Relaxed structures from a DFT study of randomly placed W vacancies in W5Si3 (I4/mcm); 6.2 per 100 lattice sites, or 10% of the W sites

They can include metastable forms, forms that only their symmetry keeps from distorting, and reference structures, such as a clean host or a free molecule. Many lattices were held, and may come from another functional. Learned potentials proposed many of the starting structures, and made any amorphous part.

A periodic cell (72 Si and 108 W atoms), relaxed in PBEsol with the lattice free:
180
Lattice="-9.5279 -9.5309 0.0008 -9.5261 9.5291 0.0006 0.0011 0.0001 -14.634" pbc="T T T"
W -12.151 -4.049 -14.613
Si -7.893 -3.025 -14.63
W -5.43 -2.565 -14.628
W -11.655 0.677 -14.625
Si -6.422 1.466 -14.614
W -4.079 2.608 -14.588
W -6.907 4.026 -14.611
Si -11.181 3.199 -14.487
Si -7.973 6.311 -14.439
Si -9.509 -9.503 -13.422
W -9.516 -4.764 -13.401
W -14.25 0.013 -13.427
Si -9.28 0.007 -13.409
W -4.727 -0.023 -13.415
Si -14.282 4.691 -13.444
Si -4.765 4.748 -13.413
Si -11.067 6.316 -12.435
W -6.894 -3.975 -12.276
Si -12.693 1.64 -12.314
Si -7.964 3.122 -12.321
W -10.209 -7.368 -12.245
W -12.153 -5.506 -12.214
W -13.558 -2.623 -12.206
W -4.07 -2.643 -12.177
W -8.84 -2.167 -12.212
Si -15.881 -1.592 -12.232
Si -6.454 -1.44 -12.175
W -11.617 -0.694 -12.231
W -2.112 -0.744 -12.206
W -16.891 0.744 -12.207
Si -3.126 1.591 -12.201
W -10.251 2.12 -12.2
W -5.492 2.55 -12.191
W -14.997 2.609 -12.173
W -6.919 5.468 -12.187
W -8.812 7.402 -12.173
Si -11.11 -3.162 -12.092
W -12.189 4.105 -12.139
Si -7.897 -6.288 -12.004
W -9.53 4.77 -11.177
Si -9.513 -9.495 -10.969
Si -4.905 -4.801 -10.953
Si -9.481 -0.057 -10.978
W -14.264 -0.009 -10.969
W -4.767 0.018 -10.981
Si -4.774 4.733 -10.989
W -9.625 -4.808 -10.816
W -8.827 -7.366 -9.781
W -12.161 -4.119 -9.827
W -5.53 -2.66 -9.771
W -14.985 -2.616 -9.765
Si -12.536 -1.66 -9.767
Si -3.189 -1.633 -9.799
W -11.667 0.686 -9.783
W -2.143 0.686 -9.767
Si -6.384 1.547 -9.801
Si -15.904 1.728 -9.757
W -8.823 2.102 -9.786
W -13.574 2.617 -9.771
W -4.013 2.603 -9.761
Si -11.121 3.161 -9.808
W -6.929 3.989 -9.799
W -12.153 5.486 -9.771
Si -7.915 6.365 -9.778
Si -8.006 -3.239 -9.702
W -7.423 -0.764 -9.663
W -16.913 -0.685 -9.748
W -10.253 7.411 -9.748
Si -11.096 -6.433 -9.437
Si -4.884 -4.817 -8.584
Si -9.598 -0.115 -8.572
W -14.27 -0.017 -8.552
W -9.522 4.768 -8.638
Si -4.794 4.758 -8.559
Si -9.563 -9.399 -8.504
W -4.718 0.012 -8.533
W -9.603 -4.71 -8.258
W -12.203 -5.393 -7.409
W -15.019 2.593 -7.368
W -5.465 2.604 -7.377
Si -7.928 3.175 -7.357
W -12.161 4.072 -7.384
Si -11.124 6.379 -7.359
W -6.864 -4.048 -7.26
W -13.558 -2.666 -7.335
W -4.077 -2.683 -7.299
W -8.853 -2.216 -7.342
Si -15.905 -1.593 -7.291
Si -6.365 -1.576 -7.306
W -11.675 -0.801 -7.315
W -2.152 -0.702 -7.322
W -7.416 0.738 -7.29
W -16.926 0.758 -7.323
Si -12.683 1.607 -7.263
W -10.242 2.148 -7.336
W -6.904 5.486 -7.322
W -8.822 7.421 -7.33
Si -8.057 -6.346 -7.193
Si -3.044 1.679 -7.219
Si -11.085 -3.287 -6.741
Si -9.599 -9.362 -6.133
Si -14.198 -4.846 -6.055
W -14.229 -0.03 -6.1
Si -9.545 0.029 -6.097
W -4.714 0.049 -6.098
Si -14.228 4.631 -6.074
W -9.561 4.754 -6.103
Si -7.976 -3.206 -5.081
Si -11.208 -6.257 -5.038
W -6.928 -5.49 -4.887
W -14.987 -2.661 -4.878
W -5.519 -2.654 -4.874
Si -12.64 -1.847 -4.855
Si -3.164 -1.652 -4.903
W -7.37 -0.718 -4.912
W -16.923 -0.647 -4.898
W -11.734 0.632 -4.873
W -2.197 0.744 -4.856
Si -15.682 1.667 -4.878
W -8.797 2.207 -4.871
Si -11.261 3.099 -4.882
W -6.892 4.076 -4.882
W -12.117 5.447 -4.857
Si -7.935 6.385 -4.879
W -10.221 7.453 -4.907
W -8.758 -7.384 -4.81
W -10.17 -2.046 -4.771
Si -6.216 1.692 -4.849
W -9.566 -4.72 -3.858
W -14.214 -0.051 -3.678
W -4.761 -0.064 -3.671
Si -0.034 0.035 -3.681
Si -4.712 4.597 -3.665
Si -14.258 4.656 -3.687
Si -9.501 0.09 -3.63
W -9.544 4.753 -3.583
Si -11.146 -3.169 -2.589
W -10.331 -7.375 -2.453
Si -7.97 -6.34 -2.504
W -4.08 -2.668 -2.46
Si -15.897 -1.586 -2.457
W -16.921 0.735 -2.453
W -7.299 0.74 -2.494
Si -3.371 1.702 -2.453
W -6.903 5.489 -2.464
W -8.816 7.422 -2.468
W -12.151 -5.457 -2.388
W -6.897 -4.043 -2.438
W -13.608 -2.691 -2.42
W -8.79 -2.082 -2.41
Si -6.379 -1.61 -2.399
W -11.641 -0.713 -2.409
W -2.166 -0.657 -2.428
Si -12.721 1.617 -2.419
W -10.283 2.186 -2.417
W -15.021 2.603 -2.449
Si -7.845 3.171 -2.403
W -12.167 4.059 -2.405
Si -11.123 6.396 -2.411
W -9.523 -4.702 -1.301
Si -9.52 -9.498 -1.239
W -14.254 -0.001 -1.225
Si -9.399 0.011 -1.182
W -4.816 -0.027 -1.226
Si -4.824 4.647 -1.249
Si -14.297 4.672 -1.193
W -9.525 4.785 -1.053
Si -11.115 -6.351 -0.051
W -8.758 -7.37 -0.015
W -6.943 -5.46 -0.005
W -15.034 -2.643 -0.018
W -10.24 -2.124 -0.003
Si -12.69 -1.637 -0.014
Si -3.117 -1.589 -0.015
W -16.893 -0.677 -0.012
W -2.13 0.734 -0.017
Si -15.707 1.706 -0.023
W -8.83 2.166 -0.031
W -12.186 5.505 -0.039
W -10.189 7.412 -0.025

A periodic cell (72 Si and 108 W atoms), relaxed in PBEsol with the lattice free:
180
Lattice="-9.5214 9.5225 0.0136 4.7572 4.7751 12.1544 9.5427 9.5369 -4.8677" pbc="T T T"
Si 9.523 9.677 -3.61
Si 4.716 14.348 -3.608
Si 3.285 8.071 -2.652
W 7.41 8.821 -2.513
Si 6.462 11.142 -2.534
W 5.482 6.921 -2.39
W 2.117 10.295 -2.402
W -0.619 11.695 -2.435
W 4.093 12.167 -2.409
Si 1.728 12.91 -2.42
W -2.597 13.579 -2.425
W 6.943 13.616 -2.352
Si -1.583 15.91 -2.434
W 0.674 16.961 -2.447
Si 3.173 17.377 -2.371
W 4.842 9.569 -1.369
Si -0.028 9.403 -1.179
Si 9.369 9.623 -1.197
Si -4.738 14.303 -1.199
Si 4.705 14.314 -1.226
W 0.006 14.366 -1.247
W -4.704 9.509 -1.138
W 0.746 2.15 -0.059
W 2.085 18.39 -0.08
W 2.622 4.123 -0.027
W -2.587 5.419 0.007
Si 1.448 6.453 -0.022
W -5.419 6.941 0.007
W 4.079 6.96 -0.012
Si 6.58 8.102 -0.015
W 2.168 8.812 0
W -2.135 10.228 0.006
Si -6.34 11.131 0.029
Si 3.194 11.138 -0.022
W 0.738 11.658 0
W 10.398 11.664 0.048
W 5.526 12.153 0.003
Si 7.994 12.471 -0.006
Si -1.57 12.688 -0.023
W -2.582 15.049 -0.012
W 6.918 15.025 -0.003
Si 1.469 15.995 0
W 4.08 16.408 0.003
Si -1.549 3.109 0.052
Si -2.977 7.881 0.079
W -7.366 8.777 0.074
W -4.018 12.179 0.056
W 2.618 13.617 0.053
W -0.023 4.763 1.171
Si 4.786 4.802 1.205
Si -0.022 9.409 1.195
W 4.84 9.568 1.197
Si 9.325 9.648 1.221
W 9.477 14.243 1.243
W -0.027 14.329 1.207
Si 4.797 14.258 1.215
W -4.743 9.532 1.354
Si 3.197 17.533 2.128
Si -1.561 6.422 2.328
Si 6.541 11.139 2.332
Si 1.398 3.082 2.449
W 2.596 5.415 2.437
W 5.497 6.903 2.41
Si 3.207 7.938 2.411
W -2.148 8.85 2.447
W 2.137 10.248 2.429
W -0.675 11.652 2.39
W -5.55 12.188 2.41
Si 1.634 12.716 2.403
W -2.606 13.556 2.449
W 6.958 13.591 2.399
W 2.621 15.084 2.447
Si -1.569 15.918 2.38
W 5.481 16.474 2.386
W -4.021 6.904 2.46
W 0.753 7.394 2.499
W 7.368 8.81 2.547
W -7.393 10.264 2.477
W 4.073 12.111 2.458
Si 11.037 12.634 2.462
Si 7.944 15.92 2.452
W 0.726 16.963 2.481
Si -3.16 11.116 2.613
W 2.058 19.698 2.551
W 4.666 19.059 3.403
W -0.083 4.732 3.65
Si 4.783 14.316 3.627
Si -0.079 9.572 3.675
Si 9.506 9.582 3.665
Si -4.746 14.298 3.651
W 0 14.278 3.662
W 9.528 14.291 3.741
W 4.782 9.549 3.759
W -4.833 9.597 3.855
Si 6.399 17.506 4.747
W 2.148 8.795 4.847
W -4.103 12.162 4.785
W 5.503 12.159 4.817
Si 7.979 12.686 4.843
Si 1.628 16.034 4.83
W 4.105 16.478 4.846
Si 3.149 20.519 4.803
W 2.627 4.011 4.85
Si 1.556 6.329 4.871
W 4.04 6.885 4.858
W -0.759 7.416 4.885
W 7.383 10.22 4.885
W 0.749 11.661 4.883
W 10.309 11.655 4.889
Si -1.622 12.55 4.853
W 12.171 13.534 4.877
W 2.628 13.575 4.851
W -2.628 15.011 4.879
W 6.91 15.054 4.88
W -0.743 16.906 4.885
W 8.822 16.932 4.874
Si -3.162 8.105 4.973
Si 6.265 7.988 5.086
Si 3.25 11.05 5.065
Si -6.196 11.016 5.474
W 4.795 19.032 5.94
Si -0.103 9.571 6.05
Si -4.802 14.159 6.121
W 0.003 14.292 6.086
Si 4.753 14.341 6.058
Si 0.13 19.002 6.051
W 9.519 14.304 6.262
Si 3.214 7.948 7.095
Si 6.278 11.074 7.088
Si 3.163 17.495 7.134
Si -3.326 11.118 7.166
W 6.906 13.576 7.237
W 12.154 14.972 7.239
W 7.43 18.314 7.234
W 2.612 5.438 7.295
W 5.456 6.864 7.319
W 0.715 7.393 7.279
W 7.395 8.837 7.305
W 2.145 10.216 7.309
W -0.754 11.658 7.311
W 8.775 11.65 7.266
W 4.045 12.18 7.293
Si 1.598 12.691 7.307
W -2.628 13.514 7.273
W 2.607 15.044 7.269
Si -1.623 15.88 7.305
W 5.54 16.455 7.308
W 0.706 16.908 7.313
W 10.295 16.95 7.326
W 2.153 19.806 7.329
Si 6.403 20.638 7.34
W 4.041 21.692 7.289
W -2.125 8.847 7.361
Si 11.048 12.729 7.449
Si 8.021 15.834 7.531
W 4.755 9.521 8.309
W 4.769 19.069 8.445
Si 0.024 9.528 8.523
Si -4.807 14.137 8.482
W 0.001 14.302 8.544
Si 4.772 14.322 8.501
Si 0.014 19.068 8.518
W 4.034 6.889 9.685
Si 6.371 7.96 9.684
W 2.164 8.768 9.708
W -2.125 10.285 9.737
W 7.404 10.341 9.712
Si 3.207 11.16 9.733
W 0.737 11.693 9.733
W 5.572 12.182 9.662
W 2.638 13.605 9.703
W -2.63 15.011 9.722
Si 1.638 15.918 9.742
Si 1.582 6.335 9.754
W -4.059 12.133 9.788
Si -1.602 12.713 9.753
W -0.701 16.914 9.753
W 4.749 9.547 10.822
Si 0.039 9.544 10.954
Si -4.736 14.285 10.957

A periodic cell (72 Si and 108 W atoms), relaxed in PBEsol with the lattice free:
180
Lattice="0.0095 -9.5382 -9.802 -9.5038 9.5451 -4.8984 9.4899 9.5294 -4.9016" pbc="T T T"
Si -0.041 9.558 -18.392
W 2.637 5.479 -17.146
Si -1.594 6.362 -17.144
W 0.714 7.404 -17.145
Si 4.867 4.693 -15.864
Si -4.746 4.76 -15.932
W 0.043 4.767 -15.917
Si -0.009 9.542 -15.934
W -2.165 10.222 -14.757
W -2.141 0.722 -14.692
W 7.337 0.747 -14.73
Si -6.38 1.654 -14.698
Si 3.296 1.682 -14.713
W -3.999 2.623 -14.694
Si -1.392 3.061 -14.666
W 2.627 4.093 -14.672
W -2.589 5.421 -14.695
Si 1.627 6.426 -14.681
W 4.074 6.877 -14.659
W -0.716 7.405 -14.679
Si -3.188 7.895 -14.705
W 2.111 8.861 -14.749
W 0.749 11.671 -14.746
W 4.784 -0.013 -13.532
Si 0.027 0.09 -13.494
Si 4.884 4.68 -13.496
Si -4.765 4.766 -13.476
W 0.055 4.788 -13.481
Si -0.083 9.649 -13.46
W 0.02 14.234 -13.473
W -4.765 0.018 -13.414
Si 6.3 1.638 -12.397
W 2.617 -4.066 -12.266
Si -1.592 -3.176 -12.272
W 5.456 -2.639 -12.254
W 0.682 -2.133 -12.268
Si 3.143 -1.613 -12.287
W 2.107 0.699 -12.259
W -7.356 0.759 -12.257
W 8.758 2.129 -12.262
W -5.47 2.651 -12.255
W -2.624 4.046 -12.298
W 2.658 5.514 -12.265
W -4.09 6.901 -12.288
W 5.469 6.894 -12.275
W 0.731 7.452 -12.263
W 2.065 10.159 -12.305
Si -2.992 11.169 -12.252
Si 1.548 12.579 -12.255
W -4.033 -2.609 -12.166
Si -6.343 -1.589 -12.208
W -2.122 -0.724 -12.181
W 7.344 -0.736 -12.246
Si -3.147 1.599 -12.194
W -0.704 2.135 -12.232
W 3.991 2.63 -12.212
Si -7.92 3.187 -12.214
Si 1.561 3.162 -12.244
W 6.911 4.069 -12.173
W -6.869 5.482 -12.224
Si -1.611 6.349 -12.183
W -2.169 8.801 -12.247
Si 3.223 7.972 -11.96
W -0.044 -4.827 -11.028
Si -0.009 0.006 -10.976
W 4.726 0.011 -11.049
Si -4.622 4.837 -10.975
W 0.041 4.816 -11.014
Si 4.768 4.751 -11.013
W -4.708 9.508 -11.024
Si -0.087 9.646 -11.043
W 0.021 14.272 -11.026
W -4.792 0.038 -10.889
Si 3.305 11.061 -10.268
Si 6.379 7.971 -9.973
W -4.036 2.673 -9.86
Si -1.466 3.159 -9.856
Si -1.541 12.63 -9.866
Si 1.569 15.925 -9.876
W 0.622 -7.377 -9.824
Si -1.889 -6.195 -9.788
W 2.586 -5.417 -9.814
Si 1.346 -3.057 -9.814
W 3.968 -2.658 -9.82
Si -3.124 -1.59 -9.756
W 2.142 -0.716 -9.806
W -2.154 0.773 -9.759
Si 3.013 1.655 -9.83
W 5.48 2.588 -9.785
W -6.848 4.147 -9.82
W 2.616 4.107 -9.796
W 6.949 5.504 -9.789
Si 1.637 6.43 -9.814
Si -8.081 6.488 -9.779
W -5.504 6.899 -9.753
W 4.081 6.884 -9.764
W -0.693 7.375 -9.819
Si -3.15 7.727 -9.779
W 2.113 8.864 -9.76
W -2.198 10.178 -9.754
W 0.826 11.653 -9.764
W -4.016 12.14 -9.809
W 2.629 13.541 -9.754
W -2.593 15.008 -9.796
W -0.75 16.952 -9.759
Si 7.928 3.111 -9.725
Si -6.307 1.681 -9.569
W 4.737 9.539 -8.779
W -0.038 -4.801 -8.579
W 4.738 0.025 -8.59
Si 0.005 0.079 -8.622
Si 4.799 4.733 -8.574
W 0.093 4.764 -8.581
W -4.783 9.486 -8.562
Si -0.032 9.514 -8.567
W 0.009 14.299 -8.572
Si -4.61 4.715 -8.542
W -4.827 0.025 -8.356
W 0.688 -2.122 -7.421
W -2.136 -0.657 -7.419
W -0.724 2.196 -7.364
W 4.076 2.576 -7.357
Si 1.619 3.148 -7.4
Si -1.703 6.185 -7.395
Si 8.116 6.456 -7.389
W 5.554 6.865 -7.373
Si 3.163 7.926 -7.39
W 7.348 8.807 -7.41
W -7.402 10.241 -7.368
W 2.126 10.256 -7.358
Si 6.31 11.155 -7.354
W -0.747 11.659 -7.39
W -2.622 13.573 -7.364
Si 3.125 -1.602 -7.338
W 2.099 0.715 -7.346
Si -3.304 1.764 -7.268
W 6.939 4.09 -7.324
W -6.875 5.402 -7.35
W 2.65 5.487 -7.324
W -4.097 6.907 -7.319
W 0.644 7.386 -7.311
Si -6.541 7.875 -7.342
W -2.139 8.735 -7.324
Si -3.176 11.098 -7.314
W -5.472 12.158 -7.348
W 3.993 12.168 -7.34
Si 1.565 12.676 -7.294
Si -1.563 -3.12 -7.224
Si -4.724 4.649 -6.16
W 4.749 9.549 -6.246
W -0.002 -4.748 -6.105
Si -0.067 -0.064 -6.132
Si 4.78 4.738 -6.131
W 0.006 4.764 -6.137
W -4.816 9.514 -6.099
Si 0.032 9.645 -6.083
Si -1.619 3.213 -5.041
Si 6.344 7.93 -4.985
W 2.108 -0.706 -4.928
W -2.177 0.775 -4.926
Si 3.159 1.589 -4.917
W 0.681 2.091 -4.881
W 2.623 4.028 -4.924
W -2.632 5.525 -4.855
Si 1.603 6.406 -4.906
W -5.473 6.915 -4.903
W 4.067 6.89 -4.926
W -0.743 7.41 -4.892
Si -3.176 7.955 -4.871
W -7.404 8.855 -4.887
W 2.148 8.872 -4.907
W -4.049 2.671 -4.788
Si -0.024 -0.264 -3.71
W 0.02 4.745 -3.698
Si 4.748 4.747 -3.689
Si -4.761 4.811 -3.643
W -0.708 2.096 -2.53
W -2.608 4.058 -2.48
Si 1.584 3.15 -2.437
Si -0.011 -0.084 -1.272
